Relaxed point defects in PbS (Fm-3m)

Each is one defect in a periodic cell, named by the atoms that it adds and removes. Nearby atoms may have rearranged, and its site needn't be the most stable one. Unless it was free, the lattice is the bulk crystal's, which may come from another functional.

One interstitial S atom (Pb27S28), loosely relaxed in r2SCAN+rVV10:
55
Lattice="8.9121 0 -8.9121 0 8.9121 -8.9121 8.9121 8.9121 0" pbc="T T T"
S 12.66 11.688 -15.64
S 8.893 8.885 -14.898
S 14.914 14.842 -14.859
Pb 11.911 14.863 -14.858
Pb 14.864 17.774 -14.857
S 11.275 12.081 -14.224
S 8.909 5.939 -11.911
Pb 5.96 5.955 -11.87
S 5.948 8.885 -11.906
Pb 8.937 8.904 -11.893
S 11.893 8.896 -11.872
Pb 5.991 11.868 -11.882
S 8.842 11.878 -11.869
S 14.776 11.856 -11.927
Pb 8.941 14.831 -11.91
S 11.881 14.903 -11.889
Pb 11.907 17.777 -11.913
Pb 11.938 11.827 -11.591
S 11.864 5.927 -9
S 2.964 8.841 -8.985
S 6.024 11.828 -8.99
S 8.97 2.947 -8.911
Pb 5.96 2.953 -8.907
S 5.941 5.902 -8.93
Pb 8.925 5.947 -8.923
Pb 2.995 5.973 -8.916
Pb 5.951 8.909 -8.896
S 8.912 8.884 -8.947
Pb 11.914 8.853 -8.904
S 14.86 8.858 -8.936
Pb 8.917 11.86 -8.939
Pb 5.956 14.811 -8.912
S 8.902 14.834 -8.94
Pb 8.94 17.781 -8.938
S 11.956 11.832 -8.807
S 5.852 2.923 -6.004
Pb 8.644 2.912 -6.022
Pb 3.022 2.975 -5.984
S 8.897 5.978 -5.979
S 3.001 6.063 -5.997
S 5.999 8.837 -5.955
S 11.891 8.833 -5.964
Pb 3.018 8.923 -5.956
Pb 8.957 8.863 -5.952
Pb 0.067 5.97 -5.948
Pb 5.968 5.971 -5.94
S 9.117 11.887 -5.936
Pb 6.309 11.92 -5.843
S 2.888 2.993 -3.176
S 5.932 5.919 -2.983
Pb 2.986 5.98 -3.022
Pb 5.97 8.868 -2.971
S 8.91 8.898 -3
Pb 8.927 11.869 -3.001
Pb 2.898 2.997 -0.38
